Relaxed structures: I4/mmm In(101) on P-6m2 TaN(10-10)

7 cells of In(101) on 8 of TaN(10-10), with [1-3-1] along [0001]; the film is strained by +0.9% and +0.3% in the plane and −0.9% along its normal. The learned potential PET-MAD placed the film on the substrate, for up to three pairs of terminations. DFT then relaxed up to 6 Å on each side of the interface, with the rest of the substrate held and the rest of the film rigid, and the same atoms of each slab alone.

The interface (In35N40Ta40), relaxed in r2SCAN+rVV10:
115
Lattice="-5.7615 0 0 -2.8808 -11.722 0 0 0 38.4" pbc="T T F"
Ta -5.761 -11.72 7.212
Ta -2.88 -11.72 7.212
Ta -5.761 -8.79 7.212
Ta -2.88 -8.79 7.212
Ta -5.761 -5.859 7.212
Ta -2.88 -5.859 7.212
Ta -5.761 -2.929 7.212
Ta -2.88 -2.929 7.212
N -7.203 -10.255 8.046
N -4.322 -10.255 8.046
N -7.203 -7.325 8.046
N -4.322 -7.325 8.046
N -4.322 -4.394 8.046
N -1.442 -4.394 8.046
N -4.322 -1.464 8.046
N -1.442 -1.464 8.046
Ta -5.76 -10.257 9.73
Ta -2.879 -10.257 9.73
Ta -5.76 -7.326 9.73
Ta -2.879 -7.326 9.73
Ta -5.76 -4.396 9.73
Ta -2.879 -4.396 9.73
Ta -5.76 -1.465 9.73
Ta -2.879 -1.465 9.73
N -7.205 -8.793 10.581
N -4.324 -8.793 10.581
N -4.324 -5.862 10.581
N -1.443 -5.862 10.581
N -4.324 -2.932 10.581
N -1.443 -2.932 10.581
N -4.324 -0.001 10.581
N -1.443 -0.001 10.581
Ta -5.761 -8.791 12.264
Ta -2.881 -8.791 12.264
Ta -5.761 -5.861 12.264
Ta -2.881 -5.861 12.264
Ta -5.761 -2.93 12.264
Ta -2.881 -2.93 12.264
Ta -2.881 0 12.264
Ta 0 0 12.264
N -7.202 -10.257 13.11
N -4.321 -10.257 13.11
N -7.202 -7.326 13.11
N -4.321 -7.326 13.11
N -4.321 -4.396 13.11
N -1.44 -4.396 13.11
N -4.321 -1.465 13.11
N -1.44 -1.465 13.11
Ta -5.762 -10.258 14.809
Ta -2.88 -10.257 14.809
Ta -5.762 -7.327 14.807
Ta -2.88 -7.326 14.807
Ta -5.762 -4.396 14.808
Ta -2.88 -4.396 14.808
Ta -5.761 -1.466 14.81
Ta -2.881 -1.466 14.81
N -4.321 -8.792 15.646
N -4.321 -5.861 15.645
N -7.202 -8.792 15.656
N -1.44 -5.862 15.657
N -4.321 -2.931 15.652
N -1.44 -2.931 15.657
N -4.321 -0.001 15.656
N -1.44 0 15.653
Ta -5.76 -11.719 17.364
Ta -2.882 -11.721 17.363
Ta -5.754 -8.786 17.362
Ta -2.888 -8.788 17.362
Ta -5.753 -5.864 17.362
Ta -2.889 -5.866 17.363
Ta -5.758 -2.934 17.363
Ta -2.884 -2.935 17.364
N -7.201 -10.266 18.049
N -4.321 -10.246 18.028
N -4.32 -7.324 18.006
N -4.32 -4.405 18.024
N -4.32 -1.477 18.04
N -1.44 -1.455 18.044
N -7.201 -7.329 18.052
N -1.44 -4.391 18.052
In -7.209 -10.571 20.407
In -4.327 -9.304 20.42
In -7.18 -7.361 20.401
In -4.315 -5.518 20.445
In -1.425 -4.155 20.402
In -4.326 -2.098 20.422
In -1.44 -0.931 20.411
In -4.265 -7.29 23.254
In -4.25 -10.64 23.378
In -7.144 -8.919 23.402
In -1.382 -5.573 23.412
In -4.264 -3.908 23.352
In -1.37 -2.24 23.397
In -4.255 -0.553 23.38
In -6.124 -10.642 26.065
In -3.243 -8.968 26.065
In -6.124 -7.293 26.065
In -3.243 -5.619 26.065
In -6.124 -3.944 26.065
In -3.243 -2.269 26.065
In -0.362 -0.595 26.065
In -8.055 -10.632 28.667
In -5.175 -8.957 28.667
In -2.294 -7.282 28.667
In -5.175 -5.608 28.667
In -2.294 -3.933 28.667
In -5.174 -2.259 28.667
In -2.294 -0.584 28.667
In -4.224 -10.612 31.357
In -7.105 -8.938 31.357
In -4.224 -7.263 31.357
In -7.105 -5.589 31.357
In -4.224 -3.914 31.357
In -1.344 -2.24 31.357
In -4.224 -0.565 31.357

The strained slab of I4/mmm In(101) alone (In35), relaxed in r2SCAN+rVV10:
35
Lattice="-5.7615 0 0 -2.8808 -11.722 0 0 0 24" pbc="T T F"
In -8.078 -10.631 6.649
In -2.311 -7.281 6.649
In -2.319 -3.932 6.648
In -5.193 -8.955 6.65
In -5.195 -5.607 6.651
In -5.202 -2.258 6.654
In -2.32 -0.583 6.653
In -4.269 -10.634 9.365
In -7.145 -8.96 9.364
In -4.259 -7.285 9.365
In -1.38 -5.61 9.364
In -4.266 -3.936 9.365
In -1.393 -2.263 9.365
In -4.274 -0.585 9.366
In -6.186 -10.632 11.99
In -3.305 -8.957 11.99
In -6.186 -7.283 11.99
In -3.305 -5.608 11.99
In -6.186 -3.934 11.99
In -3.305 -2.259 11.99
In -0.424 -0.585 11.99
In -8.117 -10.621 14.592
In -5.237 -8.947 14.592
In -2.356 -7.272 14.592
In -5.237 -5.598 14.592
In -2.356 -3.923 14.592
In -5.237 -2.248 14.592
In -2.356 -0.574 14.592
In -4.287 -10.602 17.282
In -7.167 -8.927 17.282
In -4.287 -7.253 17.282
In -1.406 -5.578 17.282
In -4.287 -3.904 17.282
In -1.406 -2.229 17.282
In -4.287 -0.554 17.282
